Relaxed point defects in Ca3SbBO3 (P63/mmc)

Each is one defect in a periodic cell, named by the atoms that it adds and removes. Nearby atoms may have rearranged, and its site needn't be the most stable one. Unless it was free, the lattice is the bulk crystal's, which may come from another functional.

One O vacancy (B8Ca24O23Sb8, charge +2), loosely relaxed in r2SCAN:
63
Lattice="10.2646 0 0 5.1323 8.8894 0 0 0 12.7817" pbc="T T T"
Sb 5.131 0.038 0.001
Sb 7.734 4.448 0.034
Sb 12.801 4.451 0.041
Sb 10.265 0.047 0.072
Ca 5.131 5.873 1.335
Ca 10.258 6.085 1.289
Ca 2.61 1.441 1.388
Ca 7.643 1.44 1.387
Ca 5.126 0.019 3.197
O 3.931 2.23 3.198
O 6.318 2.228 3.197
O 8.995 2.546 3.181
B 10.254 2.591 3.16
O 11.512 2.575 3.184
B 5.125 2.909 3.197
O 5.127 4.294 3.195
Ca 2.767 4.483 3.202
Ca 7.487 4.481 3.191
O 8.9 6.603 3.198
O 11.616 6.605 3.195
O 6.508 6.656 3.197
O 14.009 6.656 3.196
B 7.719 7.334 3.198
B 12.798 7.333 3.196
Ca 5.126 8.529 3.196
O 7.716 8.716 3.198
O 12.802 8.716 3.197
Ca 2.606 1.444 5.003
Ca 7.648 1.44 5.003
Ca 5.128 5.87 5.06
Ca 10.263 6.08 5.102
Sb 10.264 0.038 6.316
Sb 7.733 4.446 6.349
Sb 5.134 0.038 6.398
Sb 12.797 4.445 6.359
Ca 10.267 2.984 7.84
Ca 5.137 2.993 7.856
Ca 7.696 7.428 7.856
Ca 12.841 7.43 7.856
Ca 5.137 0.025 9.589
Ca 10.27 0.047 9.583
O 2.571 0.131 9.587
O 7.707 0.131 9.589
B 2.571 1.507 9.587
B 7.706 1.507 9.588
O 1.377 2.189 9.586
O 3.759 2.198 9.587
O 6.517 2.197 9.587
O 8.899 2.189 9.587
Ca 7.72 4.461 9.581
Ca 12.819 4.461 9.59
O 5.141 4.581 9.59
O 10.271 4.576 9.586
B 5.139 5.956 9.589
B 10.271 5.951 9.586
O 3.95 6.646 9.589
O 6.327 6.646 9.588
O 9.081 6.64 9.586
O 11.462 6.639 9.587
Ca 5.135 2.991 11.318
Ca 10.271 2.987 11.332
Ca 7.699 7.429 11.318
Ca 12.838 7.428 11.319

One O vacancy (B8Ca24O23Sb8, charge +1, atomic moments summing to 0.4 μB), relaxed in r2SCAN:
63
Lattice="10.2646 0 0 5.1323 8.8894 0 0 0 12.7817" pbc="T T T"
Sb 0.003 0.002 0.029
Sb 5.132 0.02 0.012
Sb 7.715 4.451 0.012
Sb 12.817 4.45 0.025
Ca 2.559 1.466 1.426
Ca 7.696 1.466 1.426
Ca 5.13 5.905 1.388
Ca 10.257 6.004 1.357
Ca 5.127 0.016 3.198
O 3.935 2.244 3.196
O 6.319 2.244 3.196
O 9.046 2.432 3.195
O 11.474 2.452 3.195
B 5.127 2.927 3.195
B 10.256 2.969 3.183
O 5.128 4.308 3.194
Ca 2.699 4.443 3.201
Ca 7.557 4.442 3.192
O 8.892 6.644 3.198
O 11.625 6.634 3.196
O 6.5 6.685 3.196
O 14.017 6.687 3.195
B 7.704 7.359 3.197
B 12.809 7.355 3.196
Ca 5.126 8.714 3.194
O 7.701 8.74 3.197
O 12.806 8.736 3.195
Ca 2.559 1.468 4.965
Ca 7.697 1.466 4.965
Ca 5.128 5.903 5.004
Ca 10.26 6.009 5.038
Sb 5.131 0.02 6.384
Sb 10.264 0.001 6.359
Sb 7.716 4.451 6.372
Sb 12.816 4.451 6.37
Ca 5.136 2.972 7.844
Ca 10.268 2.969 7.838
Ca 7.698 7.418 7.845
Ca 12.839 7.418 7.844
Ca 5.137 0.008 9.588
Ca 10.269 0.019 9.584
O 2.573 0.116 9.586
O 7.705 0.116 9.587
B 2.572 1.492 9.585
B 7.705 1.492 9.586
O 1.379 2.177 9.585
O 3.761 2.18 9.586
O 6.515 2.181 9.586
O 8.896 2.177 9.586
Ca 7.71 4.451 9.581
Ca 12.828 4.451 9.588
O 5.139 4.562 9.587
O 10.271 4.561 9.586
B 5.138 5.937 9.587
B 10.271 5.936 9.585
O 3.948 6.625 9.586
O 6.328 6.625 9.586
O 9.08 6.624 9.585
O 11.461 6.624 9.586
Ca 5.135 2.971 11.328
Ca 10.27 2.97 11.333
Ca 7.7 7.418 11.327
Ca 12.838 7.417 11.328

One Sb vacancy (B8Ca24O24Sb7, charge -3), loosely relaxed in r2SCAN:
63
Lattice="10.2646 0 0 5.1323 8.8894 0 0 0 12.7817" pbc="T T T"
Ca 2.523 1.473 1.415
Ca 7.775 1.545 1.358
Ca 5.201 5.948 1.359
Ca 10.227 5.901 1.401
Ca 0.036 0.032 3.098
Ca 2.58 4.459 3.145
O 11.662 6.747 3.14
O 14.04 6.726 3.1
B 12.857 7.427 3.115
O 12.867 8.805 3.094
Ca 5.151 0.019 3.153
O 3.949 2.296 3.174
O 6.329 2.27 3.155
O 9.081 2.299 3.231
O 11.457 2.282 3.229
B 5.146 2.973 3.157
B 10.273 2.981 3.187
O 5.144 4.349 3.168
O 10.297 4.358 3.199
Ca 7.704 4.454 3.19
O 6.519 6.734 3.242
O 8.894 6.722 3.22
B 7.708 7.423 3.207
O 7.721 8.8 3.237
Ca 2.578 1.49 4.944
Ca 7.711 1.471 4.915
Ca 5.122 5.941 4.924
Ca 10.29 5.934 4.938
Sb 5.135 0.002 6.385
Sb 10.264 0.002 6.384
Sb 2.568 4.447 6.381
Sb 7.701 4.446 6.383
Ca 5.109 2.961 7.825
Ca 10.279 2.952 7.841
Ca 12.826 7.399 7.825
Ca 7.69 7.424 7.852
O 7.676 0.098 9.537
O 6.506 2.168 9.548
O 8.886 2.162 9.522
O 3.937 6.616 9.542
O 6.322 6.587 9.532
B 7.696 1.475 9.559
O 3.744 2.15 9.624
Ca 7.698 4.439 9.583
Ca 12.822 4.438 9.621
O 5.113 4.54 9.566
O 10.25 4.544 9.598
B 5.122 5.917 9.58
B 10.26 5.921 9.605
O 9.074 6.619 9.612
O 11.454 6.602 9.594
Ca 10.248 8.873 9.617
O 2.53 0.092 9.676
B 2.55 1.469 9.659
O 1.361 2.161 9.669
Ca 15.362 8.857 9.673
Ca 10.196 2.947 11.415
Ca 5.176 2.993 11.368
Ca 7.625 7.346 11.413
Ca 12.879 7.42 11.352
Sb 5.134 0.003 12.773
Sb 2.568 4.445 12.778
Sb 7.702 4.446 12.771

One Sb vacancy (B8Ca24O24Sb7, charge +1), relaxed in r2SCAN:
63
Lattice="10.2646 0 0 5.1323 8.8894 0 0 0 12.7817" pbc="T T T"
Ca 5.133 5.855 1.446
Ca 2.632 1.517 1.453
Ca 7.633 1.516 1.45
Ca 10.265 5.925 1.45
O 9.078 2.26 3.12
O 11.454 2.26 3.139
B 10.266 2.954 3.148
O 6.495 6.732 3.118
O 14.032 6.734 3.125
B 7.691 7.412 3.146
B 12.836 7.414 3.147
O 7.686 8.788 3.136
O 12.842 8.791 3.129
Ca 0.004 0.003 3.166
O 3.94 2.275 3.207
O 6.32 2.273 3.203
B 5.131 2.962 3.208
O 5.132 4.335 3.198
O 10.266 4.328 3.188
Ca 7.723 4.459 3.196
Ca 12.808 4.453 3.205
O 8.879 6.72 3.191
O 11.646 6.727 3.19
Ca 10.267 8.865 3.208
Ca 2.562 1.482 4.943
Ca 7.701 1.48 4.936
Ca 5.133 5.931 4.937
Ca 10.262 5.927 4.959
Sb 5.135 0.004 6.385
Sb 2.568 4.447 6.386
Sb 7.7 4.447 6.383
Sb 5.134 8.888 6.382
Ca 5.141 2.97 7.816
Ca 10.269 2.964 7.835
Ca 7.701 7.414 7.833
Ca 12.838 7.416 7.834
Ca 0.012 0.005 9.599
Ca 5.131 0.03 9.567
O 2.556 0.108 9.632
O 7.715 0.106 9.628
B 2.565 1.484 9.618
B 7.709 1.482 9.613
O 1.368 2.164 9.633
O 3.755 2.17 9.583
O 6.518 2.168 9.576
O 8.906 2.161 9.639
Ca 2.587 4.43 9.569
Ca 7.685 4.438 9.572
O 5.136 4.565 9.58
O 10.27 4.554 9.568
B 5.137 5.94 9.614
B 10.27 5.929 9.566
O 3.95 6.636 9.633
O 6.324 6.635 9.629
O 9.081 6.616 9.565
O 11.46 6.615 9.575
Ca 5.136 2.97 11.322
Ca 10.267 3.039 11.324
Ca 7.765 7.376 11.325
Ca 12.774 7.376 11.305
Sb 5.133 0.003 12.777
Sb 2.566 4.443 12.776
Sb 7.701 4.448 12.772

One Sb vacancy (B8Ca24O24Sb7, charge -1, atomic moments summing to 0.5 μB), relaxed in r2SCAN:
63
Lattice="10.2646 0 0 5.1323 8.8894 0 0 0 12.7817" pbc="T T T"
Ca 2.532 1.46 1.434
Ca 7.766 1.519 1.377
Ca 10.249 5.914 1.413
Ca 5.196 5.96 1.377
Ca 0.031 0.014 3.142
O 14.046 6.74 3.128
B 12.85 7.419 3.14
O 12.858 8.795 3.13
Ca 5.153 0.015 3.158
O 3.956 2.278 3.171
O 6.339 2.281 3.157
O 9.088 2.28 3.211
O 11.469 2.28 3.222
B 5.146 2.968 3.156
B 10.278 2.968 3.193
O 5.145 4.344 3.157
O 10.279 4.344 3.192
Ca 7.705 4.447 3.178
Ca 2.588 4.453 3.156
O 6.526 6.724 3.227
O 8.908 6.725 3.196
O 11.66 6.73 3.175
B 7.715 7.412 3.203
O 7.715 8.788 3.226
Ca 2.579 1.489 4.944
Ca 7.711 1.48 4.911
Ca 5.139 5.934 4.915
Ca 10.275 5.931 4.922
Sb 0.004 0.002 6.385
Sb 5.132 0.002 6.383
Sb 2.57 4.447 6.383
Sb 7.7 4.446 6.384
Ca 5.126 2.966 7.85
Ca 12.823 7.406 7.826
Ca 10.263 2.961 7.852
Ca 7.69 7.413 7.853
O 7.685 0.107 9.541
O 8.879 2.172 9.544
O 3.931 6.612 9.542
O 2.545 0.098 9.644
B 2.549 1.474 9.627
B 7.689 1.482 9.568
O 1.353 2.154 9.639
O 3.737 2.163 9.59
O 6.497 2.169 9.575
Ca 7.698 4.446 9.589
Ca 12.811 4.441 9.609
O 5.122 4.549 9.57
O 10.256 4.549 9.61
B 5.122 5.925 9.57
B 10.257 5.925 9.612
O 6.312 6.613 9.557
O 9.064 6.611 9.611
O 11.447 6.613 9.597
Ca 10.244 8.881 9.609
Ca 15.374 8.88 9.629
Ca 12.866 7.436 11.339
Ca 10.202 2.935 11.389
Ca 5.153 2.98 11.354
Ca 7.635 7.374 11.394
Sb 5.133 0.002 12.773
Sb 2.569 4.446 12.773
Sb 7.699 4.447 12.775

One Ca vacancy (B8Ca23O24Sb8, charge -2), relaxed in r2SCAN:
63
Lattice="10.2646 0 0 5.1323 8.8894 0 0 0 12.7817" pbc="T T T"
Ca 2.402 1.37 1.533
Ca 7.865 1.397 1.53
Ca 10.26 5.926 1.466
Ca 5.112 6.117 1.533
Ca 5.147 0.041 3.192
O 3.93 2.275 3.192
O 6.318 2.265 3.193
O 9.035 2.427 3.193
O 11.471 2.363 3.2
B 5.126 2.959 3.192
B 10.269 3.014 3.194
O 5.131 4.338 3.19
Ca 2.591 4.403 3.192
Ca 7.649 4.435 3.192
O 10.312 4.39 3.191
O 6.571 6.645 3.193
O 8.907 6.642 3.19
O 13.9 6.618 3.193
O 11.56 6.737 3.193
B 7.734 7.364 3.188
B 12.772 7.39 3.192
O 7.839 8.726 3.189
O 12.733 8.757 3.191
Ca 2.405 1.374 4.858
Ca 7.862 1.395 4.854
Ca 10.262 5.925 4.925
Ca 5.116 6.113 4.858
Sb 5.133 0.006 6.398
Sb 2.568 4.439 6.402
Sb 7.693 4.448 6.402
Sb 10.261 0.002 6.466
Ca 5.138 2.968 7.8
Ca 10.268 2.964 7.827
Ca 7.699 7.419 7.831
Ca 12.837 7.418 7.83
Ca 5.136 0.016 9.583
Ca 10.265 0.006 9.583
O 2.582 0.121 9.584
O 7.69 0.116 9.584
B 2.578 1.495 9.584
B 7.698 1.491 9.585
O 1.39 2.187 9.583
O 3.77 2.181 9.582
O 6.508 2.179 9.583
O 8.887 2.179 9.586
Ca 2.578 4.447 9.584
Ca 7.696 4.449 9.584
O 5.137 4.554 9.581
O 10.264 4.559 9.585
B 5.137 5.929 9.579
B 10.269 5.933 9.583
O 3.944 6.613 9.58
O 6.329 6.613 9.58
O 9.08 6.623 9.583
O 11.461 6.618 9.585
Ca 10.269 2.962 11.341
Ca 7.699 7.418 11.34
Ca 12.838 7.414 11.341
Ca 5.138 2.969 11.366
Sb 15.394 8.888 12.698
Sb 5.133 0.009 12.766
Sb 2.569 4.438 12.764
Sb 7.693 4.447 12.765

One B vacancy (B7Ca24O24Sb8, charge -3), loosely relaxed in r2SCAN:
63
Lattice="10.2646 0 0 5.1323 8.8894 0 0 0 12.7817" pbc="T T T"
Ca 2.555 1.481 1.515
Ca 7.698 1.482 1.515
Ca 10.26 5.915 1.516
Ca 5.131 5.925 1.57
Ca 10.257 0.448 3.192
O 1.389 2.152 3.198
O 3.968 2.241 3.196
O 6.284 2.236 3.199
O 8.861 2.156 3.198
B 5.127 2.957 3.197
Ca 8.085 4.22 3.191
Ca 12.446 4.217 3.199
O 5.128 4.319 3.196
O 10.263 4.569 3.198
O 6.518 6.728 3.198
O 14 6.718 3.198
O 8.899 6.761 3.198
O 11.62 6.766 3.196
B 7.698 7.407 3.197
B 12.824 7.404 3.197
O 7.745 8.769 3.195
O 12.785 8.767 3.196
Ca 10.259 8.885 3.2
Ca 5.13 5.924 4.825
Ca 2.558 1.48 4.878
Ca 7.698 1.48 4.88
Ca 10.263 5.918 4.878
Sb 2.59 4.457 6.436
Sb 7.673 4.46 6.449
Sb 5.131 8.862 6.448
Sb 10.261 8.886 6.451
Ca 5.137 2.976 7.819
Ca 10.268 2.966 7.806
Ca 7.693 7.407 7.817
Ca 12.843 7.408 7.818
Ca 0.004 0.006 9.585
Ca 5.136 0.004 9.59
O 2.572 0.111 9.587
O 7.704 0.112 9.588
B 2.57 1.486 9.587
B 7.706 1.487 9.588
O 1.38 2.174 9.587
O 3.761 2.172 9.586
O 6.514 2.174 9.587
O 8.896 2.174 9.588
Ca 2.568 4.447 9.591
Ca 7.704 4.447 9.585
O 5.138 4.557 9.588
O 10.269 4.555 9.588
B 5.137 5.931 9.588
B 10.269 5.93 9.587
O 3.947 6.618 9.588
O 6.327 6.618 9.588
O 9.08 6.619 9.586
O 11.459 6.619 9.587
Ca 5.134 2.973 11.355
Ca 10.271 2.967 11.37
Ca 7.695 7.408 11.357
Ca 12.84 7.407 11.356
Sb 2.591 4.458 12.738
Sb 7.676 4.456 12.72
Sb 5.131 8.861 12.718
Sb 10.261 8.887 12.735

One B vacancy (B7Ca24O24Sb8, charge -2, atomic moments summing to 0.9 μB), loosely relaxed in r2SCAN:
63
Lattice="10.2646 0 0 5.1323 8.8894 0 0 0 12.7817" pbc="T T T"
Ca 7.705 1.477 1.447
Ca 2.551 1.479 1.487
Ca 5.116 5.91 1.549
Ca 10.254 5.93 1.496
Ca 10.288 0.266 3.196
O 1.3 2.118 3.2
O 3.982 2.243 3.197
O 6.335 2.241 3.199
O 8.977 2.182 3.199
B 5.156 2.955 3.197
Ca 12.419 4.223 3.189
O 5.166 4.315 3.196
Ca 8.006 4.304 3.192
O 10.213 4.556 3.194
O 6.504 6.744 3.197
O 14.014 6.743 3.2
O 8.887 6.765 3.199
O 11.629 6.792 3.199
B 7.69 7.417 3.197
B 12.839 7.431 3.198
O 7.731 8.783 3.194
O 12.826 8.807 3.195
Ca 10.255 8.884 3.198
Ca 5.119 5.909 4.845
Ca 2.552 1.475 4.907
Ca 7.703 1.474 4.947
Ca 10.254 5.93 4.896
Sb 5.142 0.014 6.411
Sb 2.576 4.449 6.426
Sb 7.678 4.446 6.431
Sb 5.125 8.867 6.435
Ca 5.133 2.979 7.825
Ca 10.267 2.966 7.818
Ca 7.694 7.405 7.826
Ca 12.842 7.402 7.826
Ca 5.138 0.006 9.594
Ca 10.264 0.007 9.588
O 2.574 0.11 9.588
O 7.701 0.11 9.589
B 2.572 1.485 9.587
B 7.702 1.485 9.588
O 1.38 2.171 9.587
O 3.762 2.173 9.585
O 6.511 2.172 9.587
O 8.893 2.172 9.588
Ca 2.566 4.444 9.594
Ca 7.703 4.441 9.588
O 5.137 4.557 9.586
O 10.268 4.556 9.586
B 5.138 5.931 9.587
B 10.269 5.931 9.586
O 3.947 6.617 9.587
O 6.329 6.618 9.588
O 9.08 6.62 9.586
O 11.46 6.618 9.586
Ca 5.13 2.979 11.349
Ca 7.696 7.405 11.349
Ca 12.841 7.398 11.349
Ca 10.27 2.968 11.356
Sb 7.68 4.445 12.74
Sb 5.129 8.868 12.736
Sb 5.138 0.013 12.758
Sb 2.575 4.446 12.758

One interstitial Sb atom (B8Ca24O24Sb9, charge +1), loosely relaxed in r2SCAN:
65
Lattice="10.2646 0 0 5.1323 8.8894 0 0 0 12.7817" pbc="T T T"
Sb 4.619 2.719 0.86
Ca 2.145 1.214 1.491
Ca 7.724 1.518 1.52
Ca 5.186 5.899 1.522
Ca 10.24 5.9 1.578
O 11.605 6.742 3.208
O 13.993 6.676 3.212
O 6.473 6.765 3.249
B 12.808 7.385 3.212
O 12.85 8.766 3.216
Ca 5.064 0.089 3.307
O 9.11 2.226 3.253
O 6.382 2.28 3.344
O 11.488 2.266 3.273
B 10.283 2.938 3.266
Ca 2.638 4.291 3.303
O 10.266 4.309 3.259
Ca 7.722 4.433 3.254
O 8.853 6.681 3.259
B 7.688 7.403 3.266
O 7.733 8.782 3.274
Ca 15.274 8.796 3.296
O 5.202 4.352 3.367
B 5.208 2.979 3.575
O 4.086 2.333 3.978
Ca 7.726 1.441 5.03
Ca 5.122 5.936 5.033
Ca 10.29 5.921 4.984
Ca 2.49 1.41 5.128
Sb 7.733 4.446 6.358
Sb 12.784 4.476 6.418
Sb 10.289 8.799 6.416
Sb 15.367 8.847 6.425
Ca 5.141 2.943 7.636
Ca 10.301 2.952 7.787
Ca 7.725 7.403 7.786
Ca 12.808 7.374 7.82
O 6.613 2.199 9.312
O 5.139 4.581 9.341
B 7.753 1.451 9.447
O 7.67 0.086 9.55
B 2.613 1.477 9.542
O 3.822 2.135 9.484
O 8.971 2.08 9.508
Ca 2.575 4.413 9.511
Ca 7.799 4.488 9.45
O 10.252 4.529 9.544
B 5.146 5.945 9.461
O 6.341 6.619 9.514
Ca 5.168 8.875 9.541
Ca 10.255 8.859 9.51
O 2.581 0.102 9.57
O 1.44 2.192 9.567
B 10.273 5.904 9.588
O 3.96 6.628 9.555
O 9.09 6.609 9.561
O 11.467 6.574 9.655
Ca 5.362 3.045 10.933
Ca 10.229 2.907 11.267
Ca 7.659 7.366 11.28
Ca 12.871 7.417 11.262
Sb 12.706 4.374 12.715
Sb 7.847 4.5 12.747
Sb 10.158 8.864 12.733
Sb 15.273 8.791 12.768

One interstitial Sb atom (B8Ca24O24Sb9, charge +3), loosely relaxed in r2SCAN:
65
Lattice="10.2646 0 0 5.1323 8.8894 0 0 0 12.7817" pbc="T T T"
Sb 5.131 8.867 0.051
Sb 5.139 2.942 0.86
Ca 2.407 1.37 1.602
Ca 7.845 1.379 1.605
Ca 10.253 5.9 1.584
Ca 5.138 6.074 1.611
O 10.248 4.311 3.182
O 8.886 6.703 3.184
O 11.645 6.679 3.176
Ca 5.127 0.019 3.33
O 9.074 2.245 3.301
O 11.448 2.257 3.294
B 10.258 2.939 3.267
Ca 2.589 4.404 3.335
Ca 7.667 4.401 3.334
O 6.51 6.696 3.303
O 14.021 6.712 3.293
B 7.696 7.385 3.268
B 12.822 7.382 3.259
O 7.69 8.757 3.295
O 12.803 8.755 3.287
O 3.934 2.247 3.436
Ca 5.126 8.856 3.369
O 6.323 2.257 3.467
B 5.126 2.944 3.501
O 5.118 4.325 3.458
Ca 10.264 5.905 4.981
Ca 2.522 1.436 5.088
Ca 7.734 1.429 5.098
Ca 5.126 5.945 5.1
Sb 7.756 4.458 6.379
Sb 12.773 4.459 6.382
Sb 10.263 8.803 6.383
Sb 5.13 8.869 6.437
Ca 5.14 2.95 7.551
Ca 10.267 2.958 7.791
Ca 7.711 7.38 7.793
Ca 12.819 7.383 7.798
O 3.731 2.133 9.288
O 6.549 2.139 9.291
O 5.135 4.573 9.288
Ca 7.755 4.451 9.447
O 2.57 0.081 9.548
B 2.552 1.449 9.451
B 7.723 1.449 9.454
O 1.373 2.145 9.542
O 8.906 2.137 9.546
Ca 12.785 4.447 9.451
B 5.133 5.934 9.451
O 3.941 6.606 9.549
O 6.325 6.607 9.547
Ca 10.265 8.819 9.459
Ca 5.136 8.87 9.521
O 7.7 0.08 9.552
O 10.268 4.528 9.669
B 10.267 5.904 9.677
O 9.076 6.593 9.679
O 11.458 6.592 9.695
Ca 5.139 2.948 10.73
Ca 10.269 2.828 11.26
Ca 7.603 7.442 11.264
Ca 12.93 7.444 11.269
Sb 5.121 0.161 12.743
Sb 2.708 4.32 12.742
Sb 7.576 4.35 12.747

One interstitial Sb atom (B8Ca24O24Sb9, charge -1), loosely relaxed in r2SCAN:
65
Lattice="10.2646 0 0 5.1323 8.8894 0 0 0 12.7817" pbc="T T T"
Sb 12.829 4.451 -0.001
Sb 14.039 8.844 0.009
Sb 10.266 8.887 0
Ca 5.131 6.166 1.34
Ca 10.264 5.963 1.45
Ca 2.844 1.77 1.65
Ca 7.429 1.756 1.63
Ca 10.265 0.183 2.983
O 9.07 2.365 3.215
O 11.451 2.353 3.234
B 10.264 3.047 3.222
O 10.269 4.421 3.219
O 5.142 4.547 3.197
Ca 7.669 4.62 3.207
Ca 12.857 4.624 3.226
O 8.883 6.772 3.217
O 11.64 6.775 3.214
O 6.511 6.908 3.178
O 14.012 6.892 3.202
B 7.729 7.542 3.22
B 12.799 7.535 3.228
O 2.707 0.015 3.311
O 7.561 0.01 3.313
Ca 10.266 8.845 3.296
O 3.947 2.514 3.444
O 6.311 2.495 3.429
B 5.134 3.184 3.378
Ca 5.134 6.103 4.911
Ca 2.532 1.546 5.017
Ca 7.731 1.542 5.011
Ca 10.262 5.94 4.982
Sb 5.135 0 6.378
Sb 10.263 0.005 6.381
Sb 2.566 4.438 6.381
Sb 7.701 4.441 6.383
Ca 5.137 2.948 7.787
Ca 7.669 7.345 7.76
Ca 12.867 7.344 7.754
Ca 10.261 2.782 7.861
O 9.093 6.398 9.346
O 11.457 6.367 9.331
B 10.267 5.704 9.395
Ca 5.129 0.044 9.483
B 2.598 1.352 9.545
O 3.951 6.54 9.54
O 7.834 8.877 9.46
O 12.686 8.873 9.465
B 7.667 1.347 9.556
O 1.387 1.997 9.569
O 8.886 1.978 9.597
O 3.759 2.112 9.559
O 6.515 2.119 9.561
Ca 2.54 4.262 9.554
Ca 7.73 4.269 9.557
O 10.252 4.34 9.572
O 5.128 4.468 9.552
B 5.135 5.843 9.551
O 6.332 6.521 9.559
Ca 5.135 8.708 9.786
Ca 7.977 7.132 11.146
Ca 12.553 7.119 11.127
Ca 5.129 2.926 11.328
Ca 10.269 2.723 11.435
Sb 1.353 0.051 12.765
Sb 7.7 4.448 12.77

One interstitial Sb atom (B8Ca24O24Sb9, charge -3), loosely relaxed in r2SCAN:
65
Lattice="10.2646 0 0 5.1323 8.8894 0 0 0 12.7817" pbc="T T T"
Ca 7.89 1.33 1.198
Sb 5.346 2.708 1.22
Ca 2.585 1.505 1.352
Ca 10.236 5.926 1.432
Ca 5.116 5.769 1.479
O 9.008 2.244 3.118
O 11.39 2.219 3.147
Ca 5.177 8.85 3.079
O 7.702 8.807 3.147
O 12.723 8.82 3.135
Ca 5.128 0.246 3.166
B 10.21 2.931 3.152
Ca 7.524 4.253 3.178
O 10.233 4.297 3.204
Ca 2.568 4.386 3.247
O 8.882 6.737 3.18
O 11.675 6.663 3.203
O 6.496 6.757 3.174
O 14.045 6.846 3.17
B 7.706 7.42 3.158
B 12.801 7.437 3.164
O 4.989 4.46 3.683
B 5.005 3.078 3.842
O 3.802 2.415 3.868
O 6.159 2.445 4.198
Ca 10.217 5.941 4.878
Ca 7.783 1.39 5.015
Ca 5.126 6.1 5.043
Ca 2.407 1.39 5.057
Sb 10.239 0.014 6.424
Sb 7.757 4.507 6.406
Sb 12.756 4.489 6.425
Sb 10.247 8.792 6.405
Ca 5.152 2.94 7.703
Ca 10.259 3.001 7.801
Ca 7.74 7.38 7.794
Ca 12.794 7.38 7.803
O 3.757 2.149 9.436
O 6.532 2.148 9.442
O 5.135 4.543 9.446
O 2.554 0.093 9.498
O 7.719 0.087 9.524
B 2.567 1.466 9.486
B 7.718 1.461 9.5
O 8.911 2.142 9.529
O 1.38 2.158 9.517
Ca 2.56 4.433 9.544
O 10.274 4.536 9.498
B 5.142 5.916 9.483
B 10.275 5.91 9.497
O 3.955 6.606 9.51
O 6.332 6.601 9.493
O 9.09 6.598 9.458
O 11.472 6.583 9.485
Ca 10.268 8.84 9.543
Ca 7.719 4.449 9.553
Ca 5.145 8.871 9.583
Ca 5.141 2.935 11.165
Ca 10.278 3.01 11.295
Ca 12.8 7.342 11.295
Ca 7.767 7.356 11.288
Sb 7.919 4.563 12.629
Sb 10.272 8.546 12.574
Sb 12.663 4.507 12.686
Sb 5.219 8.794 12.702

One interstitial Sb atom (B8Ca24O24Sb9, charge +2, atomic moments summing to 0.5 μB), relaxed in r2SCAN:
65
Lattice="10.2646 0 0 5.1323 8.8894 0 0 0 12.7817" pbc="T T T"
Sb 5.131 8.859 0.05
Sb 5.083 2.936 0.739
Ca 2.415 1.376 1.605
Ca 7.813 1.418 1.592
Ca 10.249 5.896 1.58
Ca 5.142 6.024 1.594
O 10.273 4.311 3.229
O 8.857 6.663 3.224
O 11.62 6.723 3.209
Ca 5.125 0.019 3.315
O 11.444 2.24 3.305
O 9.072 2.256 3.3
B 10.263 2.94 3.283
Ca 2.592 4.396 3.31
Ca 7.673 4.406 3.31
O 6.48 6.731 3.298
O 13.999 6.68 3.281
B 7.69 7.381 3.278
B 12.82 7.385 3.261
O 7.723 8.754 3.298
O 12.847 8.759 3.281
Ca 15.378 8.859 3.343
O 6.322 2.24 3.434
O 5.142 4.323 3.444
O 3.929 2.259 3.459
B 5.132 2.942 3.46
Ca 10.261 5.907 4.991
Ca 2.531 1.434 5.083
Ca 7.726 1.441 5.078
Ca 5.124 5.937 5.079
Sb 7.755 4.456 6.392
Sb 12.771 4.461 6.397
Sb 10.268 8.806 6.393
Sb 5.128 8.864 6.457
Ca 5.139 2.953 7.556
Ca 10.275 2.947 7.798
Ca 7.703 7.378 7.798
Ca 12.822 7.392 7.811
O 3.767 2.08 9.293
O 6.598 2.207 9.265
O 5.071 4.583 9.279
B 2.564 1.443 9.467
B 7.732 1.458 9.454
Ca 12.783 4.449 9.48
Ca 7.768 4.459 9.464
B 5.125 5.941 9.459
Ca 10.254 8.806 9.475
O 2.533 0.073 9.565
O 7.642 0.093 9.564
O 8.946 2.09 9.555
O 1.408 2.175 9.559
O 10.25 4.526 9.609
B 10.269 5.901 9.63
O 6.34 6.57 9.555
O 9.088 6.609 9.622
O 3.957 6.655 9.566
Ca 5.149 8.873 9.556
O 11.469 6.572 9.658
Ca 5.167 2.957 10.728
Ca 10.27 2.871 11.285
Ca 7.632 7.403 11.29
Ca 12.895 7.436 11.288
Sb 5.088 0.065 12.77
Sb 2.585 4.35 12.776
Sb 7.723 4.412 12.766

One interstitial Sb atom (B8Ca24O24Sb9, charge -2, atomic moments summing to 0.4 μB), loosely relaxed in r2SCAN:
65
Lattice="10.2646 0 0 5.1323 8.8894 0 0 0 12.7817" pbc="T T T"
Sb 5.878 2.981 0.969
Ca 7.944 1.098 1.338
Ca 2.717 1.548 1.399
Ca 5.099 5.848 1.516
Ca 10.302 5.95 1.49
Ca 5.097 0.204 3.203
O 9.044 2.146 3.161
O 11.422 2.242 3.189
B 10.206 2.891 3.191
Ca 7.653 4.295 3.168
O 10.163 4.262 3.238
Ca 12.729 4.344 3.238
O 6.58 6.654 3.207
O 8.972 6.79 3.227
O 14.118 6.988 3.218
B 7.748 7.389 3.197
O 7.676 8.774 3.187
Ca 5.3 8.87 3.158
O 11.774 6.53 3.265
B 12.817 7.423 3.253
O 12.565 8.783 3.254
O 3.833 2.282 3.388
O 4.799 4.438 3.547
B 4.968 3.068 3.621
O 6.1 2.481 4.086
Ca 10.242 5.92 4.936
Ca 2.509 1.442 5.013
Ca 7.717 1.421 5.027
Ca 5.117 6.023 5.011
Sb 10.254 0.016 6.412
Sb 12.771 4.435 6.409
Sb 7.736 4.49 6.41
Sb 10.23 8.812 6.403
Ca 5.14 2.947 7.701
Ca 10.213 2.979 7.811
Ca 7.7 7.381 7.785
Ca 12.794 7.39 7.805
O 3.697 2.161 9.376
O 2.531 0.096 9.48
O 7.688 0.089 9.546
B 2.519 1.466 9.451
B 7.674 1.466 9.535
O 1.328 2.146 9.514
O 6.48 2.141 9.475
Ca 12.772 4.446 9.528
O 5.111 4.548 9.454
O 10.258 4.54 9.513
B 5.112 5.921 9.493
B 10.248 5.913 9.514
O 3.918 6.603 9.525
O 6.297 6.61 9.498
O 9.067 6.607 9.471
O 11.447 6.592 9.519
Ca 10.249 8.836 9.539
O 8.858 2.159 9.571
Ca 7.681 4.455 9.56
Ca 15.379 8.873 9.574
Ca 4.997 2.916 11.101
Ca 10.268 2.977 11.313
Ca 7.723 7.425 11.268
Ca 12.784 7.355 11.307
Sb 8.029 4.72 12.646
Sb 12.703 4.469 12.723
Sb 10.219 8.644 12.673
Sb 5.264 8.806 12.707
